Relaxed structures from a DFT study of V on Si's site at the 90° Shockley partial in Si (Fd-3m)

They can include metastable forms and reference structures, such as a clean host or a free molecule. Learned potentials proposed many of the starting structures, and made any amorphous part.

The defect in the dipole's cell (Si575V, net moment 3 μB), relaxed in r2SCAN:
576
Lattice="18.8602 -18.9094 0.0129 21.0645 18.9094 -0.0214 0 0 15.3992" pbc="T T T"
Si 19.64 -16.149 0.02
Si 21.836 -15.363 0.012
Si 15.071 -12.993 0.016
Si 21.74 -13.011 0.009
Si 17.293 -12.199 0.02
Si 23.92 -12.16 0.012
Si 10.535 -9.866 0.01
Si 17.261 -9.833 0.019
Si 23.917 -9.814 0.003
Si 19.492 -9.058 0.003
Si 19.517 -6.694 0.015
Si 26.129 -6.698 0
Si 8.26 -5.886 0.011
Si 15.07 -5.899 0.009
Si 21.744 -5.904 0.011
Si 28.341 -5.931 0.021
Si 28.386 -3.586 0.03
Si 15.167 -3.531 0.003
Si 21.853 -3.543 0.009
Si 3.682 -2.759 0.021
Si 24.087 -2.753 0.001
Si 17.737 -0.396 0.009
Si 1.083 0.396 0.03
Si 20.261 2.75 0.005
Si 34.015 2.707 0.014
Si 7.339 2.789 0.002
Si 13.745 2.894 0.017
Si 29.332 3.432 0.046
Si 22.511 3.544 0.005
Si 15.954 3.605 0.007
Si 36.226 3.551 0.006
Si 29.361 5.828 0.021
Si 16.016 5.941 0.01
Si 22.619 5.903 0.004
Si 31.606 6.642 -0.001
Si 18.227 6.71 0.003
Si 24.863 6.678 0.007
Si 24.892 9.045 0.004
Si 11.644 9.063 -0.009
Si 18.25 9.057 0.006
Si 13.85 9.826 0.025
Si 20.457 9.848 0
Si 27.127 9.827 0.015
Si 20.423 12.206 -0.003
Si 27.104 12.202 0.002
Si 16.022 12.941 -0.011
Si 22.632 12.994 -0.004
Si 22.537 15.354 -0.006
Si 18.106 16.135 -0.011
Si 3.349 -0.4 0.081
Si 7.63 0.426 0.072
Si 13.826 12.159 0.058
Si 30.599 -2.853 0.156
Si 13.35 0.611 0.263
Si 31.137 -0.61 0.661
Si 11.136 0.615 1.255
Si 33.341 -0.608 1.66
Si 11.72 -3.427 1.806
Si 10.578 2.866 1.76
Si 16.322 -16.145 1.944
Si 18.524 -15.339 1.944
Si 18.422 -12.981 1.943
Si 25.02 -12.958 1.924
Si 13.895 -12.254 1.939
Si 20.639 -12.21 1.921
Si 13.87 -9.858 1.914
Si 20.627 -9.867 1.882
Si 27.187 -9.818 1.907
Si 16.102 -9.071 1.936
Si 29.405 -9.095 1.926
Si 9.428 -9.043 1.943
Si 22.815 -9.046 1.92
Si 29.4 -6.776 1.933
Si 16.168 -6.692 1.942
Si 22.832 -6.692 1.935
Si 9.435 -6.639 1.931
Si 18.408 -5.89 1.932
Si 25.047 -5.909 1.924
Si 11.687 -5.826 1.87
Si 25.143 -3.556 1.928
Si 4.835 -3.536 1.95
Si 18.51 -3.529 1.927
Si 33.749 -2.897 1.927
Si 20.768 -2.751 1.93
Si 14.058 -2.703 1.909
Si 21.048 -0.398 1.912
Si 27.614 -0.427 1.884
Si 23.319 0.392 1.863
Si 37.709 0.404 1.915
Si 23.622 2.741 1.918
Si 4.075 2.757 1.935
Si 16.967 2.756 1.937
Si 32.731 3.386 1.93
Si 19.193 3.545 1.933
Si 25.916 3.491 1.915
Si 6.227 3.607 1.905
Si 12.712 3.729 1.921
Si 32.721 5.802 1.92
Si 19.298 5.901 1.93
Si 25.989 5.868 1.921
Si 12.734 6.037 1.931
Si 14.949 6.739 1.934
Si 21.522 6.696 1.928
Si 8.34 6.768 1.862
Si 28.265 9.028 1.938
Si 14.954 9.067 1.946
Si 21.556 9.057 1.927
Si 17.154 9.848 1.929
Si 23.781 9.845 1.926
Si 17.118 12.192 1.928
Si 23.756 12.21 1.924
Si 19.311 12.989 1.923
Si 25.98 13.006 1.927
Si 19.211 15.341 1.915
Si 21.398 16.143 1.917
Si 21.081 18.503 1.927
Si 31.593 -6.01 2.02
Si 27.359 -2.785 1.956
Si 7.059 -2.709 1.957
Si 14.53 -0.375 2.01
Si 4.48 0.411 2.001
Si 16.747 0.401 1.962
Si 30.384 2.647 2.03
Si 28.251 6.629 1.96
Si 31.574 -3.686 2.089
Si 6.793 -0.342 2.107
Si 29.811 0.34 2.322
Si 11.234 -0.343 3.463
Si 34.247 0.331 3.678
Si 9.468 3.683 3.695
Si 26.084 -9.072 3.838
Si 12.774 -9.034 3.847
Si 26.089 -6.743 3.85
Si 12.793 -6.634 3.825
Si 10.66 -2.651 3.754
Si 24.09 -2.739 3.848
Si 24.305 -0.39 3.824
Si 36.564 -0.416 3.785
Si 1.103 0.407 3.847
Si 26.52 0.378 3.775
Si 33.977 2.694 3.829
Si 13.685 2.782 3.827
Si 22.525 3.539 3.844
Si 36.198 3.52 3.837
Si 22.63 5.904 3.848
Si 9.448 6.008 3.764
Si 24.876 6.682 3.844
Si 24.91 9.059 3.846
Si 20.414 12.195 3.848
Si 27.147 12.25 3.847
Si 22.622 12.984 3.847
Si 22.519 15.342 3.841
Si 18.109 16.146 3.838
Si 19.646 -16.142 3.87
Si 21.835 -15.34 3.871
Si 15.057 -13.028 3.859
Si 21.728 -12.989 3.863
Si 17.268 -12.222 3.862
Si 23.922 -12.192 3.857
Si 10.546 -9.871 3.864
Si 17.178 -9.871 3.858
Si 23.883 -9.848 3.855
V 19.474 -9.045 3.862
Si 19.539 -6.599 3.855
Si 28.305 -6.04 3.853
Si 15.055 -5.875 3.864
Si 21.759 -5.869 3.855
Si 8.323 -5.806 3.865
Si 28.331 -3.733 3.863
Si 34.816 -3.61 3.88
Si 15.128 -3.497 3.87
Si 21.872 -3.522 3.852
Si 8.312 -3.391 3.855
Si 3.657 -2.768 3.865
Si 17.421 -2.746 3.866
Si 3.335 -0.407 3.871
Si 17.724 -0.395 3.922
Si 13.431 0.424 3.901
Si 19.995 0.394 3.872
Si 20.274 2.748 3.855
Si 26.99 2.704 3.876
Si 7.294 2.892 3.857
Si 15.901 3.554 3.857
Si 29.358 5.823 3.916
Si 15.993 5.907 3.859
Si 31.608 6.635 3.855
Si 18.208 6.687 3.852
Si 11.641 6.773 3.851
Si 18.238 9.039 3.851
Si 11.639 9.093 3.858
Si 13.857 9.817 3.877
Si 20.446 9.838 3.852
Si 27.149 9.858 3.855
Si 13.841 12.14 3.909
Si 16.02 12.956 3.862
Si 30.465 -2.87 4.025
Si 29.325 3.425 3.979
Si 7.704 0.601 4.123
Si 29.909 -0.618 4.53
Si 9.907 0.605 5.124
Si 27.695 -0.613 5.522
Si 10.445 2.85 5.628
Si 11.71 -3.437 5.739
Si 33.413 -0.433 5.715
Si 37.697 0.395 5.705
Si 8.355 6.748 5.714
Si 21.102 18.51 5.743
Si 16.297 -16.155 5.786
Si 18.507 -15.352 5.793
Si 18.412 -12.992 5.787
Si 25.019 -12.944 5.795
Si 13.939 -12.205 5.783
Si 20.631 -12.224 5.806
Si 20.616 -9.884 5.844
Si 13.893 -9.827 5.787
Si 27.194 -9.827 5.759
Si 16.122 -9.056 5.785
Si 22.802 -9.065 5.791
Si 29.4 -9.065 5.793
Si 9.427 -9.049 5.79
Si 16.182 -6.686 5.777
Si 22.814 -6.714 5.778
Si 29.396 -6.743 5.801
Si 9.434 -6.648 5.786
Si 31.601 -6.001 5.843
Si 18.421 -5.888 5.783
Si 25.023 -5.944 5.776
Si 11.681 -5.834 5.763
Si 4.819 -3.553 5.781
Si 25.091 -3.607 5.777
Si 18.524 -3.533 5.793
Si 27.3 -2.895 5.768
Si 20.781 -2.75 5.778
Si 33.704 -2.795 5.784
Si 7.029 -2.711 5.771
Si 14.019 -2.698 5.818
Si 21.065 -0.4 5.792
Si 4.32 0.405 5.823
Si 16.589 0.407 5.845
Si 23.304 0.405 5.772
Si 16.955 2.75 5.784
Si 4.078 2.769 5.784
Si 23.602 2.755 5.781
Si 19.19 3.538 5.776
Si 25.875 3.528 5.781
Si 32.856 3.507 5.787
Si 6.236 3.629 5.801
Si 12.658 3.583 5.754
Si 12.702 5.929 5.762
Si 19.297 5.898 5.777
Si 25.973 5.894 5.78
Si 32.784 5.881 5.776
Si 14.915 6.696 5.784
Si 21.524 6.687 5.773
Si 28.229 6.664 5.81
Si 14.937 9.036 5.799
Si 21.556 9.049 5.773
Si 28.256 9.049 5.787
Si 17.145 9.816 5.776
Si 23.781 9.833 5.772
Si 17.121 12.159 5.773
Si 23.752 12.199 5.769
Si 19.307 12.988 5.771
Si 25.973 12.991 5.771
Si 19.215 15.346 5.766
Si 21.405 16.147 5.767
Si 31.578 -3.678 5.897
Si 6.528 -0.377 5.883
Si 14.266 -0.336 5.947
Si 30.634 2.679 5.89
Si 31.23 0.371 6.176
Si 9.814 -0.375 7.309
Si 26.777 0.331 7.538
Si 10.409 -2.683 7.596
Si 24.454 -0.41 7.639
Si 34.518 0.372 7.601
Si 9.465 3.675 7.587
Si 9.44 5.998 7.641
Si 19.64 -16.15 7.718
Si 21.836 -15.364 7.729
Si 15.071 -12.993 7.713
Si 21.741 -13.013 7.721
Si 17.293 -12.2 7.714
Si 23.92 -12.16 7.711
Si 10.535 -9.866 7.723
Si 17.261 -9.833 7.707
Si 23.916 -9.814 7.711
Si 12.764 -9.054 7.706
Si 19.492 -9.059 7.723
Si 26.12 -9.038 7.692
Si 12.812 -6.668 7.677
Si 19.517 -6.694 7.706
Si 26.129 -6.698 7.699
Si 8.26 -5.886 7.71
Si 15.071 -5.899 7.701
Si 21.744 -5.904 7.704
Si 28.341 -5.931 7.722
Si 28.386 -3.586 7.73
Si 34.808 -3.633 7.685
Si 8.186 -3.513 7.698
Si 15.167 -3.531 7.706
Si 21.853 -3.543 7.708
Si 3.682 -2.759 7.72
Si 24.087 -2.753 7.699
Si 17.436 -2.743 7.712
Si 17.737 -0.396 7.718
Si 36.726 -0.41 7.663
Si 1.083 0.396 7.73
Si 19.978 0.399 7.696
Si 20.261 2.75 7.706
Si 27.025 2.692 7.667
Si 34.015 2.707 7.714
Si 7.339 2.789 7.701
Si 13.745 2.893 7.715
Si 29.332 3.431 7.747
Si 22.511 3.544 7.706
Si 15.953 3.605 7.706
Si 36.225 3.55 7.704
Si 29.361 5.828 7.722
Si 16.016 5.941 7.708
Si 22.619 5.903 7.704
Si 31.607 6.642 7.699
Si 11.645 6.74 7.682
Si 18.227 6.71 7.702
Si 24.863 6.678 7.707
Si 24.892 9.045 7.703
Si 11.645 9.063 7.69
Si 18.25 9.057 7.704
Si 13.85 9.826 7.724
Si 20.457 9.848 7.698
Si 27.127 9.827 7.714
Si 20.423 12.206 7.696
Si 27.104 12.202 7.701
Si 16.021 12.941 7.689
Si 22.632 12.994 7.695
Si 22.537 15.354 7.693
Si 18.105 16.135 7.689
Si 3.349 -0.4 7.782
Si 7.63 0.426 7.772
Si 13.826 12.159 7.757
Si 30.599 -2.853 7.857
Si 13.35 0.611 7.962
Si 31.137 -0.609 8.362
Si 11.136 0.615 8.954
Si 33.341 -0.604 9.362
Si 11.719 -3.426 9.507
Si 10.579 2.866 9.459
Si 16.324 -16.144 9.642
Si 18.527 -15.344 9.644
Si 18.421 -12.985 9.637
Si 25.022 -12.959 9.621
Si 13.896 -12.254 9.637
Si 20.63 -12.197 9.635
Si 13.889 -9.861 9.63
Si 20.591 -9.837 9.644
Si 27.197 -9.82 9.611
Si 16.132 -9.066 9.635
Si 29.413 -9.095 9.628
Si 9.421 -9.043 9.647
Si 22.804 -9.044 9.631
Si 29.402 -6.775 9.632
Si 16.167 -6.688 9.639
Si 22.832 -6.691 9.63
Si 9.434 -6.639 9.631
Si 18.415 -5.909 9.632
Si 25.049 -5.91 9.624
Si 11.686 -5.825 9.57
Si 25.141 -3.557 9.627
Si 4.834 -3.538 9.649
Si 18.517 -3.542 9.64
Si 33.749 -2.894 9.628
Si 20.769 -2.752 9.629
Si 14.056 -2.702 9.609
Si 21.047 -0.4 9.613
Si 27.613 -0.428 9.583
Si 23.318 0.389 9.563
Si 37.71 0.405 9.615
Si 4.079 2.749 9.64
Si 23.621 2.739 9.619
Si 16.966 2.761 9.638
Si 32.732 3.386 9.63
Si 19.193 3.546 9.633
Si 25.914 3.489 9.615
Si 6.228 3.606 9.606
Si 12.713 3.73 9.62
Si 32.72 5.802 9.621
Si 19.298 5.902 9.629
Si 25.988 5.867 9.621
Si 12.735 6.037 9.63
Si 14.95 6.74 9.633
Si 21.522 6.697 9.628
Si 8.343 6.766 9.562
Si 28.26 9.028 9.64
Si 14.957 9.068 9.643
Si 21.555 9.058 9.626
Si 17.156 9.848 9.628
Si 23.779 9.845 9.625
Si 17.118 12.192 9.627
Si 23.756 12.21 9.623
Si 19.311 12.989 9.622
Si 25.98 13.006 9.626
Si 19.211 15.34 9.615
Si 21.399 16.143 9.616
Si 21.082 18.502 9.626
Si 31.595 -6.01 9.72
Si 27.357 -2.786 9.657
Si 7.059 -2.71 9.656
Si 14.529 -0.373 9.71
Si 4.483 0.405 9.704
Si 16.745 0.407 9.665
Si 30.384 2.646 9.731
Si 28.249 6.628 9.66
Si 31.576 -3.685 9.79
Si 6.795 -0.345 9.807
Si 29.809 0.339 10.022
Si 11.233 -0.343 11.162
Si 34.253 0.339 11.378
Si 9.471 3.681 11.395
Si 26.09 -9.07 11.538
Si 12.773 -9.033 11.547
Si 26.092 -6.742 11.55
Si 12.792 -6.633 11.525
Si 24.075 -2.76 11.547
Si 10.658 -2.649 11.454
Si 24.295 -0.405 11.523
Si 36.566 -0.415 11.484
Si 1.105 0.404 11.547
Si 26.513 0.37 11.475
Si 33.986 2.705 11.528
Si 13.685 2.783 11.527
Si 22.524 3.539 11.544
Si 36.211 3.534 11.536
Si 22.629 5.904 11.547
Si 9.451 6.006 11.464
Si 24.875 6.682 11.543
Si 24.906 9.059 11.545
Si 20.414 12.195 11.548
Si 27.145 12.25 11.547
Si 22.621 12.983 11.546
Si 22.518 15.34 11.541
Si 18.11 16.147 11.538
Si 19.647 -16.145 11.569
Si 21.836 -15.345 11.571
Si 15.063 -13.008 11.558
Si 21.731 -12.991 11.563
Si 17.288 -12.212 11.562
Si 23.925 -12.194 11.557
Si 10.544 -9.871 11.563
Si 17.259 -9.845 11.559
Si 23.888 -9.849 11.555
Si 19.486 -9.061 11.559
Si 19.517 -6.699 11.556
Si 28.308 -6.04 11.553
Si 15.056 -5.874 11.563
Si 21.743 -5.907 11.555
Si 8.321 -5.806 11.564
Si 28.331 -3.733 11.563
Si 34.818 -3.609 11.579
Si 15.127 -3.495 11.57
Si 21.848 -3.55 11.551
Si 8.311 -3.392 11.554
Si 3.656 -2.772 11.565
Si 17.421 -2.743 11.566
Si 3.335 -0.413 11.57
Si 17.723 -0.392 11.622
Si 13.43 0.426 11.601
Si 19.995 0.396 11.571
Si 20.273 2.748 11.554
Si 26.985 2.698 11.576
Si 7.297 2.891 11.556
Si 15.9 3.558 11.556
Si 29.355 5.82 11.615
Si 15.992 5.91 11.559
Si 31.606 6.633 11.554
Si 18.208 6.688 11.552
Si 11.644 6.772 11.551
Si 18.238 9.039 11.55
Si 11.648 9.092 11.558
Si 13.864 9.817 11.577
Si 20.446 9.838 11.551
Si 27.143 9.858 11.555
Si 13.843 12.14 11.609
Si 16.021 12.957 11.562
Si 30.465 -2.869 11.725
Si 29.322 3.421 11.679
Si 7.705 0.6 11.823
Si 29.908 -0.619 12.23
Si 9.908 0.605 12.825
Si 27.694 -0.615 13.221
Si 10.446 2.85 13.328
Si 11.709 -3.436 13.438
Si 33.415 -0.429 13.413
Si 37.697 0.397 13.404
Si 8.357 6.747 13.412
Si 21.102 18.51 13.443
Si 16.299 -16.153 13.487
Si 18.509 -15.355 13.493
Si 18.411 -12.994 13.492
Si 25.021 -12.944 13.497
Si 13.939 -12.206 13.484
Si 20.622 -12.208 13.491
Si 13.911 -9.829 13.47
Si 20.58 -9.848 13.479
Si 27.205 -9.829 13.453
Si 16.149 -9.052 13.486
Si 22.793 -9.062 13.481
Si 29.408 -9.065 13.489
Si 9.419 -9.049 13.485
Si 16.18 -6.682 13.48
Si 22.814 -6.713 13.483
Si 29.399 -6.742 13.5
Si 9.432 -6.648 13.485
Si 31.603 -6 13.542
Si 18.426 -5.907 13.484
Si 25.026 -5.945 13.475
Si 11.68 -5.833 13.462
Si 4.819 -3.554 13.481
Si 25.089 -3.609 13.478
Si 18.53 -3.545 13.479
Si 27.298 -2.897 13.468
Si 20.781 -2.752 13.479
Si 33.705 -2.792 13.483
Si 7.029 -2.713 13.471
Si 14.017 -2.696 13.517
Si 21.065 -0.401 13.489
Si 4.322 0.399 13.52
Si 16.586 0.413 13.541
Si 23.303 0.403 13.471
Si 4.083 2.761 13.478
Si 16.953 2.754 13.482
Si 23.601 2.753 13.479
Si 19.189 3.539 13.475
Si 25.874 3.526 13.48
Si 32.858 3.508 13.486
Si 6.238 3.628 13.499
Si 12.659 3.583 13.454
Si 12.703 5.929 13.462
Si 19.296 5.899 13.476
Si 25.972 5.893 13.479
Si 32.783 5.882 13.475
Si 14.916 6.697 13.485
Si 21.524 6.688 13.473
Si 28.227 6.663 13.509
Si 14.939 9.036 13.5
Si 21.555 9.049 13.474
Si 28.251 9.048 13.484
Si 17.147 9.816 13.477
Si 23.78 9.833 13.473
Si 17.122 12.159 13.472
Si 23.751 12.198 13.469
Si 19.307 12.987 13.471
Si 25.973 12.991 13.471
Si 19.215 15.346 13.465
Si 21.405 16.146 13.467
Si 31.58 -3.677 13.596
Si 6.53 -0.379 13.583
Si 14.265 -0.334 13.646
Si 30.634 2.679 13.588
Si 31.23 0.371 13.874
Si 9.814 -0.376 15.01
Si 26.777 0.331 15.237
Si 10.409 -2.683 15.297
Si 24.454 -0.41 15.339
Si 34.518 0.372 15.301
Si 9.465 3.675 15.287
Si 9.44 5.998 15.341
Si 12.764 -9.054 15.388
Si 26.121 -9.039 15.376
Si 12.812 -6.668 15.373
Si 34.808 -3.633 15.383
Si 8.186 -3.513 15.398
Si 17.436 -2.743 15.396
Si 36.726 -0.41 15.362
Si 19.978 0.399 15.393
Si 27.025 2.692 15.366
Si 11.645 6.74 15.382
